Relaxed structures from a DFT study of these cases:
- W on In's site with added H near the interface of amorphous HfO2 on amorphous In3GaZn2O8
- W on In's site near the interface of amorphous HfO2 on amorphous In3GaZn2O8

They can include metastable forms and reference structures, such as a clean host or a free molecule. Learned potentials proposed many of the starting structures, and made any amorphous part.

A periodic cell (Ga10HHf40In29O160WZn20, charge +1, net moment 1 μB), relaxed in r2SCAN:
261
Lattice="11 0 0 0 11 0 0 0 26.6804" pbc="T T T"
O 4.351 5.725 0.33
In 1.729 9.249 0.265
O 5.062 0.008 0.513
Ga 0.853 4.08 0.739
O 3.476 8.25 0.723
In 9.638 1.836 0.941
O 10.526 5.392 0.91
Zn 5.043 1.878 1.061
O 0.403 7.788 1.129
O 7.004 5.298 1.416
Zn 6.911 7.388 1.413
O 7.427 9.634 1.463
O 8.86 7.331 1.579
In 9.62 9.383 1.784
O 0.575 2.619 1.905
In 4.861 9.499 1.948
O 0.708 10.213 1.907
In 1.873 0.961 1.994
O 1.943 5.033 2.008
In 3.661 6.495 2.108
Zn 7.224 0.429 2.188
In 8.883 5.263 2.322
O 3.559 2.177 2.399
Zn 5.909 4.115 2.425
Ga 0.736 6.451 2.399
O 9.24 0.403 2.454
O 6.411 2.272 2.478
O 9.138 3.203 2.76
O 5.393 7.605 2.754
O 3.137 10.416 2.936
Zn 3.025 3.792 3.332
O 2.119 7.332 3.293
O 4.599 5.011 3.463
O 5.807 10.718 3.497
O 10.523 5.894 3.667
In 1.547 9.244 3.696
Zn 4.278 0.878 3.779
Zn 7.728 2.42 3.927
O 10.267 9.089 3.884
In 10.985 3.441 3.964
O 0.699 1.321 4.221
O 7.904 5.641 4.222
In 9.974 0.144 4.481
In 5.784 6.565 4.637
In 9.25 7.378 4.67
O 8.034 0.697 4.911
O 1.863 3.895 4.862
O 7.285 8.08 4.923
In 6.66 9.957 5.265
O 3.534 1.432 5.423
O 7.058 3.097 5.641
O 9.817 3.706 5.657
O 3.859 6.902 5.66
Ga 8.097 4.644 5.817
O 1.866 9.269 5.751
In 1.56 1.352 6.164
In 2.614 5.28 6.242
O 6.29 5.443 6.32
O 4.75 9.765 6.285
O 10.721 0.108 6.486
O 9.935 7.972 6.542
Ga 3.396 8.48 6.464
Ga 4.289 0.487 6.816
In 7.648 1.466 6.906
Zn 5.466 3.634 6.918
Zn 0.333 9.236 6.953
O 7.449 10.404 7.152
O 5.579 1.644 7.398
O 8.778 5.38 7.43
O 1.036 5.567 7.529
O 3.787 4.295 7.604
In 10.547 4.037 7.689
O 2.76 0.428 7.825
O 0.853 2.332 7.914
Ga 9.181 7.113 7.938
O 9.06 2.373 8.078
Zn 6.537 6.017 8.096
O 2.986 8.107 8.25
In 10.338 0.632 8.511
O 7.551 7.587 8.728
O 6.288 4.154 8.896
O 0.552 9.785 8.859
Zn 1.512 6.793 8.963
In 7.054 9.702 9.026
H 4.53 7.219 9.236
Zn 2.16 1.994 9.319
O 10.443 7.08 9.295
In 2.74 9.909 9.331
Zn 5.434 1.407 9.39
O 5.198 6.566 9.533
O 5.033 10.461 9.549
O 9.065 10.092 9.608
O 7.29 1.237 9.741
In 4.256 4.57 9.66
In 7.979 3.353 9.779
O 9.973 4.298 9.812
O 3.981 2.504 9.895
Ga 10.444 8.857 10.235
O 10.435 1.269 10.469
O 2.692 5.937 10.5
O 2.369 0.423 10.716
O 1.337 8.061 10.682
Ga 9.725 5.953 10.784
In 6.817 7.083 11.005
O 6.739 9.136 11.136
In 8.582 0.556 11.245
O 1.613 2.936 11.162
O 7.885 5.314 11.172
O 9.086 7.676 11.259
O 3.801 9.057 11.297
Ga 5.287 10.208 11.512
In 10.563 3.065 11.606
Zn 0.75 0.4 11.725
O 8.489 2.71 11.798
W 2.812 7.636 11.761
In 3.58 1.894 11.927
O 10.527 9.819 11.957
O 4.037 4.052 12.09
In 2.005 4.716 12.11
O 5.46 0.93 12.224
O 10.837 5.285 12.171
O 5.077 6.857 12.451
Zn 8.034 4.256 12.908
In 8.901 8.776 13.009
O 7.978 10.717 13.019
O 10.862 1.466 13.148
Ga 4.905 5.177 13.24
O 2.451 6.504 13.292
In 1.006 9.028 13.414
O 2.634 1.009 13.602
O 5.152 9.857 13.597
O 6.371 4.235 13.771
O 7.57 7.549 13.948
O 10.519 7.614 13.938
Zn 5.734 8.024 13.943
O 1.201 3.979 13.961
Hf 6.351 0.412 14.23
O 9.284 4.51 14.383
Hf 10.951 5.705 14.362
Zn 3.402 10.362 14.418
Hf 1.213 2.138 14.623
Zn 9.835 0.589 14.706
O 4.288 5.264 15.013
O 2.379 8.672 15.042
O 5.224 1.946 15.064
O 0.365 10.376 15.126
O 8.081 0.38 15.404
Zn 8.22 6.721 15.534
Hf 3.185 6.928 15.591
O 10.505 2.249 15.704
Hf 5.837 3.902 15.741
O 4.959 7.938 15.712
O 1.436 5.925 15.854
O 5.774 10.725 16.128
O 2.464 2.442 16.196
O 9.951 5.937 16.234
O 7.527 2.792 16.317
O 3.002 10.826 16.314
Hf 9.312 3.804 16.399
O 6.917 5.465 16.387
Hf 1.383 9.613 16.745
Hf 4.342 1.231 16.829
O 7.683 7.956 17.021
Hf 5.848 8.93 17.225
Hf 7.822 0.914 17.32
O 4.687 3.399 17.329
O 10.829 8.228 17.436
O 2.556 7.766 17.454
O 0.132 4.084 17.572
O 9.533 10.666 17.64
Hf 0.579 6.327 17.689
Hf 2.021 3.289 17.922
O 9.246 2.058 18.248
O 8.642 4.611 18.166
O 5.96 1.267 18.28
Hf 9.059 8.799 18.341
Hf 7.098 5.996 18.351
O 5.35 7.38 18.446
O 4.509 9.887 18.529
O 7.255 10.041 18.506
O 1.297 10.639 18.5
O 3.37 1.868 18.662
O 2.163 5.154 18.714
O 0.892 2.113 19.12
Hf 10.492 0.537 19.249
O 6.004 4.793 19.348
Hf 5.254 2.982 19.436
Hf 10.037 3.654 19.442
Hf 3.627 8.132 19.409
O 10.67 5.836 19.521
O 8.368 7.175 19.481
O 1.496 7.704 19.82
O 10.012 9.485 20.01
Hf 5.917 10.701 20.04
Hf 2.513 0.653 20.09
O 6.839 2.4 20.493
O 3.646 6.528 20.64
O 4.528 1.028 20.716
O 9.824 1.926 20.71
O 8.695 4.492 20.71
Hf 1.534 5.763 20.662
O 2.739 9.699 20.752
O 5.11 9.038 20.928
O 0.649 0.171 21.017
O 0.482 3.972 21.041
O 4.303 3.672 21.132
Hf 9.295 6.329 21.16
Hf 0.713 9.062 21.218
O 7.357 10.655 21.377
O 2.308 1.916 21.707
O 0.099 6.95 21.906
Hf 7.492 3.454 21.988
Hf 0.324 2.127 22.085
O 8.03 7.604 22.087
Hf 4.414 5.476 22.218
O 6.424 5.182 22.384
O 2.273 5.627 22.543
Hf 4.155 2.139 22.648
Hf 3.919 9.129 22.604
Hf 8.215 9.518 22.664
O 1.974 8.551 22.835
O 10.227 9.381 22.807
O 4.205 0.029 23.114
O 8.865 5.353 23.077
O 6.196 2.343 23.248
O 8.902 2.597 23.273
O 4.809 7.351 23.272
O 4.042 4.037 23.618
O 0.615 0.658 23.727
O 0.449 3.237 23.81
Hf 7.262 6.576 23.801
Hf 1.356 6.854 23.834
O 7.274 8.638 24.259
O 8.62 10.91 24.257
Hf 9.739 4.188 24.535
O 3.219 1.828 24.556
Hf 7.526 1.695 24.683
Hf 10.515 10.238 24.696
O 6.139 0.177 24.923
O 10.936 5.893 24.906
O 3.756 9.19 24.857
O 5.76 5.777 24.995
O 2.809 6.286 25.057
O 0.592 8.488 25.244
Hf 4.132 0.113 25.262
Hf 1.185 1.882 25.271
O 8.064 3.496 25.495
O 8.407 6.264 25.49
Hf 3.874 4.3 25.59
Hf 4.49 7.367 25.59
Hf 7.29 9.872 26.064
O 10.847 0.56 26.203
O 10.615 3.121 26.191
O 9.297 9.137 26.211
O 5.316 3.13 26.325
O 2.186 3.498 26.285
Zn 6.777 4.678 26.294
Hf 10.038 7.103 26.349
O 2.388 0.304 26.506
O 6.043 8.281 26.551
O 7.928 0.952 26.651

A periodic cell (Ga10HHf40In29O160WZn20, charge +3, net moment 1 μB), relaxed in r2SCAN:
261
Lattice="11 0 0 0 11 0 0 0 26.6804" pbc="T T T"
O 4.372 5.769 0.338
In 1.754 9.28 0.29
O 5.094 0.048 0.549
O 3.506 8.285 0.749
Ga 0.854 4.114 0.776
O 10.545 5.433 0.942
In 9.652 1.859 0.967
Zn 5.072 1.92 1.089
O 0.439 7.812 1.155
O 7.022 5.332 1.438
Zn 6.935 7.426 1.433
O 7.449 9.668 1.484
O 8.884 7.366 1.591
In 9.642 9.41 1.813
O 0.598 2.643 1.94
O 0.729 10.232 1.944
In 1.896 0.98 2.001
O 1.966 5.064 2.037
In 4.884 9.527 1.974
In 3.689 6.527 2.127
Zn 7.241 0.45 2.218
In 8.905 5.297 2.339
O 3.579 2.194 2.42
Zn 5.944 4.137 2.448
Ga 0.761 6.48 2.433
O 9.259 0.427 2.49
O 6.423 2.286 2.524
O 9.154 3.231 2.781
O 5.424 7.633 2.789
O 3.16 10.443 2.968
Zn 3.038 3.821 3.315
O 2.151 7.351 3.333
O 4.622 5.031 3.483
O 5.829 10.729 3.541
O 10.548 5.912 3.702
In 1.58 9.264 3.727
Zn 4.309 0.912 3.789
Zn 7.766 2.421 3.945
O 10.297 9.091 3.925
In 0 3.446 3.976
O 7.932 5.647 4.249
O 0.699 1.321 4.261
In 9.998 0.131 4.517
In 5.824 6.562 4.651
In 9.296 7.382 4.729
O 8.064 0.689 4.938
O 1.891 3.859 4.872
O 7.327 8.066 4.993
In 6.683 9.942 5.285
O 3.565 1.419 5.457
O 7.079 3.089 5.664
O 9.828 3.694 5.677
O 3.898 6.871 5.711
Ga 8.122 4.641 5.83
O 1.912 9.258 5.797
In 1.592 1.346 6.168
In 2.659 5.235 6.226
O 6.317 5.427 6.34
O 4.786 9.732 6.354
O 10.778 0.056 6.541
Ga 3.43 8.451 6.49
O 10.008 7.958 6.614
Ga 4.319 0.464 6.831
In 7.668 1.449 6.908
Zn 5.495 3.612 6.903
Zn 0.41 9.214 7.029
O 7.481 10.386 7.176
O 5.607 1.618 7.434
O 8.816 5.388 7.461
O 1.067 5.498 7.512
O 3.815 4.259 7.63
In 10.56 3.994 7.692
O 2.802 0.405 7.872
O 0.872 2.3 7.918
Ga 9.284 7.091 8.012
O 9.077 2.336 8.097
Zn 6.634 5.991 8.1
O 3.003 8.065 8.301
In 10.362 0.598 8.524
O 7.627 7.549 8.805
O 6.351 4.124 8.905
Zn 1.566 6.753 8.867
O 0.655 9.683 9.007
In 7.121 9.689 9.053
H 4.532 7.153 9.237
Zn 2.213 1.958 9.277
Zn 5.481 1.346 9.413
O 10.612 7.074 9.374
In 2.846 9.889 9.365
O 5.214 6.511 9.533
O 9.124 10.06 9.606
O 5.097 10.391 9.617
In 4.358 4.495 9.653
O 7.328 1.151 9.788
In 8.011 3.285 9.787
O 9.966 4.284 9.817
O 4.019 2.442 9.896
Ga 10.455 8.844 10.314
O 10.45 1.27 10.459
O 2.656 6.156 10.54
O 2.416 0.362 10.765
Ga 9.727 5.921 10.797
In 6.798 7.035 10.984
O 1.609 2.894 11.084
O 7.881 5.301 11.227
O 9.135 7.651 11.247
O 6.833 9.093 11.241
In 8.637 0.533 11.303
O 3.879 8.939 11.303
O 1.258 8.255 11.538
In 10.557 3.045 11.634
Ga 5.337 10.166 11.575
Zn 0.764 0.414 11.684
O 8.491 2.688 11.812
In 3.576 1.859 11.922
W 2.928 7.543 11.933
O 4.033 4.072 11.981
In 1.975 4.662 12.009
O 10.368 9.914 11.997
O 10.847 5.244 12.142
O 5.45 0.929 12.257
O 5.009 6.79 12.477
Zn 7.978 4.211 12.939
In 8.674 8.758 12.937
O 10.819 1.402 13.128
O 7.998 10.783 13.125
Ga 4.908 5.084 13.239
O 2.339 6.295 13.303
In 0.647 9.121 13.509
O 2.59 0.969 13.577
O 5.221 9.831 13.56
O 6.319 4.122 13.824
O 1.156 3.861 13.863
O 7.484 7.462 13.945
O 10.384 7.557 13.925
O 2.673 8.581 13.868
Zn 5.676 7.986 14.01
Hf 6.283 0.452 14.287
Hf 10.925 5.64 14.293
O 9.28 4.441 14.36
Zn 3.431 10.354 14.378
Zn 9.664 0.624 14.644
Hf 1.15 2.069 14.627
O 4.237 5.272 14.981
O 5.136 1.95 15.155
O 0.264 10.366 15.16
Hf 3.054 6.935 15.265
O 7.963 0.403 15.506
Zn 8.207 6.763 15.572
O 10.421 2.205 15.679
O 1.416 5.813 15.742
O 4.768 7.948 15.716
Hf 5.751 3.917 15.833
O 5.566 10.665 16.056
O 2.378 2.322 16.219
O 9.933 5.95 16.165
O 2.854 10.669 16.231
O 7.474 2.856 16.372
Hf 9.302 3.816 16.399
O 6.831 5.52 16.387
Hf 4.195 1.143 16.849
O 2.15 7.926 16.897
Hf 1.145 9.717 16.918
O 7.616 8.01 17.032
Hf 5.765 8.941 17.205
O 4.486 3.455 17.349
Hf 7.811 1.013 17.395
O 0.141 4.113 17.515
O 10.655 8.256 17.487
Hf 0.54 6.381 17.561
O 9.552 10.745 17.706
Hf 2.056 3.354 17.896
O 8.665 4.717 18.127
O 5.892 1.317 18.232
O 9.242 2.163 18.265
Hf 7.098 6.029 18.349
Hf 8.962 8.88 18.428
O 5.298 7.448 18.477
O 4.475 9.971 18.524
O 7.199 10.131 18.484
O 2.148 5.259 18.637
O 1.248 10.725 18.613
O 3.32 1.858 18.676
O 0.877 2.23 19.152
Hf 10.455 0.651 19.332
O 6.002 4.781 19.279
Hf 5.197 3.01 19.441
Hf 10.082 3.769 19.432
O 10.704 5.943 19.461
O 8.325 7.232 19.506
Hf 3.764 8.266 19.617
O 1.642 7.854 19.772
O 9.995 9.551 20.063
Hf 5.922 10.835 20.054
Hf 2.474 0.768 20.193
O 6.816 2.361 20.445
Hf 1.572 5.875 20.607
O 9.785 2.068 20.739
O 8.67 4.577 20.662
O 3.704 6.552 20.657
O 4.5 1.105 20.75
O 2.741 9.844 20.866
O 0.468 4.103 21.048
O 5.101 9.127 20.969
O 0.598 0.283 21.085
O 4.333 3.73 21.154
Hf 9.324 6.392 21.157
Hf 0.726 9.146 21.239
O 7.364 10.679 21.365
O 2.287 2.034 21.779
O 0.15 7.061 21.829
Hf 7.525 3.45 21.928
Hf 0.287 2.253 22.142
O 8.058 7.654 22.091
Hf 4.447 5.534 22.267
O 6.468 5.196 22.388
O 2.284 5.69 22.513
Hf 4.163 2.216 22.698
Hf 3.908 9.22 22.713
Hf 8.246 9.563 22.677
O 10.256 9.427 22.835
O 1.983 8.613 22.874
O 8.943 5.428 23.056
O 4.208 0.123 23.168
O 6.227 2.382 23.225
O 8.935 2.667 23.264
O 4.82 7.422 23.284
O 4.059 4.097 23.647
O 0.606 0.744 23.758
Hf 7.319 6.604 23.805
Hf 1.387 6.886 23.838
O 0.463 3.332 23.857
O 7.324 8.669 24.275
O 8.645 10.961 24.263
O 3.243 1.914 24.62
Hf 9.733 4.276 24.575
Hf 7.551 1.74 24.684
Hf 10.539 10.289 24.725
O 6.161 0.228 24.943
O 10.979 5.948 24.935
O 3.788 9.257 24.895
O 5.799 5.838 24.997
O 2.843 6.332 25.051
Hf 4.156 0.191 25.316
Hf 1.187 1.944 25.303
O 0.618 8.539 25.271
O 8.056 3.539 25.491
O 8.47 6.248 25.485
Hf 3.871 4.334 25.622
Hf 4.526 7.407 25.609
Hf 7.316 9.917 26.084
O 10.875 0.6 26.241
O 10.61 3.164 26.223
O 9.319 9.179 26.231
O 2.186 3.552 26.324
Zn 6.779 4.719 26.312
O 5.323 3.179 26.361
Hf 10.076 7.154 26.372
O 2.409 0.345 26.543
O 6.073 8.321 26.568
O 7.951 0.993 26.66

A periodic cell (Ga10HHf40In29O160WZn20, charge +2), relaxed in r2SCAN:
261
Lattice="11 0 0 0 11 0 0 0 26.6804" pbc="T T T"
O 4.371 5.762 0.328
In 1.76 9.279 0.291
O 5.101 0.036 0.535
O 3.511 8.277 0.737
Ga 0.849 4.114 0.771
O 10.536 5.425 0.923
In 9.644 1.858 0.965
Zn 5.079 1.909 1.088
O 0.45 7.795 1.14
O 7.021 5.327 1.431
Zn 6.938 7.423 1.427
O 7.451 9.667 1.476
O 8.887 7.364 1.568
In 9.644 9.405 1.813
O 0.592 2.64 1.922
O 0.73 10.218 1.933
In 1.882 0.975 2.027
O 1.965 5.059 2.031
In 4.881 9.522 1.971
In 3.694 6.517 2.124
Zn 7.251 0.433 2.254
In 8.907 5.297 2.331
O 3.579 2.186 2.408
Ga 0.769 6.48 2.433
O 9.266 0.42 2.483
O 6.427 2.274 2.517
Zn 5.957 4.128 2.458
O 9.15 3.227 2.758
O 5.427 7.626 2.772
O 3.162 10.435 2.961
Zn 3.043 3.81 3.317
O 2.16 7.351 3.322
O 4.622 5.022 3.473
O 5.828 10.715 3.536
O 10.553 5.905 3.692
In 1.582 9.261 3.737
Zn 4.317 0.908 3.783
Zn 7.778 2.421 3.94
O 10.303 9.079 3.915
In 10.996 3.436 3.963
O 0.717 1.302 4.23
O 7.934 5.639 4.233
In 10.006 0.121 4.521
In 5.83 6.563 4.643
In 9.306 7.375 4.738
O 8.068 0.686 4.926
O 1.887 3.829 4.869
O 7.336 8.065 4.969
In 6.689 9.937 5.288
O 3.578 1.419 5.447
O 7.08 3.083 5.651
O 9.827 3.681 5.664
O 3.911 6.864 5.7
Ga 8.126 4.638 5.821
O 1.92 9.239 5.8
In 1.601 1.387 6.153
In 2.668 5.223 6.211
O 6.33 5.426 6.325
O 4.794 9.726 6.357
O 10.799 0.069 6.533
Ga 3.443 8.44 6.487
O 10.021 7.967 6.616
Ga 4.319 0.46 6.826
In 7.675 1.446 6.904
Zn 5.499 3.598 6.864
Zn 0.421 9.23 7.033
O 7.497 10.38 7.169
O 5.615 1.604 7.431
O 8.838 5.393 7.441
O 1.081 5.495 7.505
O 3.815 4.208 7.59
In 10.564 3.996 7.687
O 2.805 0.408 7.871
O 0.877 2.306 7.919
Ga 9.297 7.091 8.008
O 9.08 2.343 8.092
Zn 6.63 6 8.083
O 3.022 8.06 8.305
In 10.365 0.613 8.516
Zn 1.561 6.798 8.811
O 7.637 7.543 8.799
O 6.368 4.135 8.875
O 0.658 9.676 9.022
In 7.112 9.675 9.04
H 4.508 7.17 9.194
Zn 2.224 1.964 9.277
Zn 5.484 1.332 9.407
O 10.634 7.08 9.376
In 2.855 9.895 9.366
O 5.192 6.528 9.497
In 4.377 4.472 9.609
O 9.107 10.071 9.587
O 5.105 10.374 9.638
O 7.328 1.166 9.79
In 8.008 3.288 9.787
O 9.97 4.287 9.817
O 4.03 2.427 9.909
Ga 10.41 8.858 10.291
O 10.443 1.26 10.462
O 2.653 6.228 10.591
O 2.426 0.351 10.784
Ga 9.73 5.916 10.798
In 6.774 7.019 10.956
O 1.603 2.884 11.08
O 7.883 5.297 11.232
O 9.142 7.646 11.232
In 8.622 0.533 11.306
O 3.883 8.926 11.334
O 6.845 9.08 11.274
In 10.556 3.038 11.624
O 1.288 8.282 11.586
Ga 5.347 10.157 11.589
Zn 0.758 0.393 11.676
O 8.491 2.687 11.823
In 3.582 1.848 11.936
O 4.016 4.044 12.023
In 1.98 4.643 12.016
W 2.902 7.546 11.953
O 10.35 9.902 11.982
O 10.858 5.252 12.145
O 5.464 0.921 12.277
O 4.935 6.796 12.501
Zn 7.971 4.215 12.938
In 8.649 8.749 12.918
O 10.822 1.388 13.134
O 8.012 10.796 13.155
Ga 4.894 5.076 13.253
O 2.335 6.291 13.317
O 2.6 0.978 13.608
In 0.619 9.171 13.552
O 5.218 9.829 13.578
O 6.321 4.138 13.846
O 1.147 3.862 13.878
O 10.385 7.566 13.929
O 2.667 8.571 13.885
O 7.472 7.455 13.953
Zn 5.668 7.983 14.013
Hf 6.279 0.452 14.294
Hf 10.923 5.648 14.291
O 9.271 4.46 14.368
Zn 3.42 10.35 14.378
Zn 9.637 0.634 14.634
Hf 1.137 2.066 14.63
O 4.23 5.269 15.004
O 5.142 1.956 15.175
O 0.245 10.397 15.216
Hf 3.054 6.934 15.278
O 7.95 0.416 15.53
Zn 8.209 6.766 15.573
O 10.402 2.216 15.679
O 1.412 5.817 15.748
O 4.769 7.944 15.731
Hf 5.746 3.925 15.845
O 5.556 10.665 16.067
O 2.365 2.31 16.231
O 9.934 5.96 16.174
O 2.858 10.658 16.246
O 7.471 2.871 16.394
Hf 9.301 3.825 16.397
O 6.827 5.53 16.398
Hf 4.189 1.141 16.852
O 2.151 7.921 16.916
Hf 1.151 9.721 16.937
O 7.617 8.014 17.04
Hf 5.764 8.944 17.208
Hf 7.807 1.026 17.41
O 4.469 3.461 17.36
O 0.141 4.116 17.519
O 10.654 8.263 17.5
Hf 0.538 6.386 17.561
O 9.541 10.755 17.728
Hf 2.058 3.356 17.898
O 8.669 4.726 18.131
O 5.884 1.321 18.24
O 9.245 2.171 18.277
Hf 7.101 6.034 18.354
Hf 8.959 8.887 18.435
O 5.299 7.454 18.488
O 4.472 9.973 18.532
O 7.193 10.134 18.493
O 2.147 5.261 18.643
O 1.244 10.73 18.63
O 3.316 1.857 18.684
O 0.876 2.235 19.161
Hf 10.451 0.659 19.344
O 5.999 4.784 19.276
Hf 5.193 3.014 19.443
Hf 10.084 3.775 19.432
O 10.705 5.948 19.465
O 8.327 7.238 19.513
Hf 3.763 8.27 19.619
O 1.642 7.86 19.78
O 9.99 9.554 20.076
Hf 5.917 10.836 20.056
Hf 2.471 0.774 20.201
O 6.817 2.369 20.444
Hf 1.573 5.878 20.608
O 9.781 2.075 20.748
O 8.667 4.582 20.657
O 3.705 6.556 20.658
O 4.499 1.111 20.755
O 2.741 9.85 20.87
O 5.101 9.129 20.973
O 0.595 0.288 21.095
O 0.464 4.11 21.053
O 4.327 3.735 21.152
Hf 9.328 6.393 21.159
Hf 0.726 9.151 21.243
O 7.361 10.683 21.367
O 2.285 2.042 21.784
O 0.151 7.063 21.833
Hf 7.532 3.455 21.928
O 8.062 7.655 22.091
Hf 0.285 2.259 22.15
Hf 4.447 5.539 22.267
O 6.467 5.198 22.382
O 2.285 5.692 22.512
Hf 4.164 2.22 22.698
Hf 3.908 9.223 22.715
Hf 8.25 9.565 22.673
O 10.261 9.425 22.837
O 1.985 8.616 22.874
O 8.94 5.422 23.049
O 4.201 0.126 23.166
O 6.228 2.386 23.218
O 8.941 2.667 23.263
O 4.823 7.423 23.28
O 4.059 4.1 23.643
O 0.605 0.748 23.76
Hf 7.319 6.606 23.803
Hf 1.387 6.888 23.837
O 0.467 3.337 23.858
O 7.325 8.673 24.267
O 8.648 10.964 24.251
O 3.246 1.921 24.619
Hf 9.732 4.277 24.577
Hf 7.551 1.738 24.68
Hf 10.538 10.289 24.728
O 6.161 0.228 24.929
O 10.979 5.949 24.926
O 3.794 9.257 24.891
O 5.8 5.834 24.99
O 2.844 6.332 25.044
Hf 4.155 0.193 25.315
Hf 1.187 1.94 25.309
O 0.621 8.541 25.267
O 8.05 3.542 25.482
O 8.473 6.246 25.473
Hf 3.87 4.327 25.619
Hf 4.527 7.404 25.608
Hf 7.313 9.922 26.082
O 10.873 0.596 26.241
O 10.604 3.157 26.212
O 9.317 9.18 26.22
O 5.321 3.166 26.349
O 2.179 3.558 26.314
Zn 6.771 4.711 26.312
Hf 10.077 7.155 26.367
O 2.408 0.347 26.535
O 7.953 0.991 26.642
O 6.082 8.313 26.554
